Relaxed crystal structures

CaZn2Ge2 (I4/mmm), relaxed in PBE:
{"group": "I4/mmm", "cell": {"a": 4.251, "c": 11.017}, "sites": [["Ca", "2a", 0, 0, 0], ["Zn", "4d", 0, 0.5, 0.25], ["Ge", "4e", 0, 0, 0.3844]]}

CaNi2Ge2 (I4/mmm), relaxed in PBE:
{"group": "I4/mmm", "cell": {"a": 4.098, "c": 10.023}, "sites": [["Ca", "2a", 0, 0, 0], ["Ni", "4d", 0, 0.5, 0.25], ["Ge", "4e", 0, 0, 0.3682]]}

LaNi2Ge2 (I4/mmm), relaxed in PBE:
{"group": "I4/mmm", "cell": {"a": 4.216, "c": 9.923}, "sites": [["La", "2a", 0, 0, 0], ["Ni", "4d", 0, 0.5, 0.25], ["Ge", "4e", 0, 0, 0.3647]]}

YNi2Ge2 (I4/mmm), relaxed in PBE:
{"group": "I4/mmm", "cell": {"a": 4.079, "c": 9.79}, "sites": [["Y", "2a", 0, 0, 0], ["Ni", "4d", 0, 0.5, 0.25], ["Ge", "4e", 0, 0, 0.3707]]}

GdNi2Ge2 (I4/mmm), relaxed in PBE:
{"group": "I4/mmm", "cell": {"a": 4.105, "c": 9.809}, "sites": [["Gd", "2a", 0, 0, 0], ["Ni", "4d", 0, 0.5, 0.25], ["Ge", "4e", 0, 0, 0.3696]]}

LaAu2Ge2 (I4/mmm), relaxed in PBE:
{"group": "I4/mmm", "cell": {"a": 4.499, "c": 10.586}, "sites": [["La", "2a", 0, 0, 0], ["Au", "4d", 0, 0.5, 0.25], ["Ge", "4e", 0, 0, 0.3823]]}

La2Ge2Te (I4/mmm), relaxed in PBE:
{"group": "I4/mmm", "cell": {"a": 4.053, "c": 17.136}, "sites": [["Te", "2a", 0, 0, 0], ["Ge", "4d", 0, 0.5, 0.25], ["La", "4e", 0, 0, 0.3896]]}

LuNi2Ge2 (I4/mmm), relaxed in PBE:
{"group": "I4/mmm", "cell": {"a": 4.032, "c": 9.763}, "sites": [["Lu", "2a", 0, 0, 0], ["Ni", "4d", 0, 0.5, 0.25], ["Ge", "4e", 0, 0, 0.3728]]}
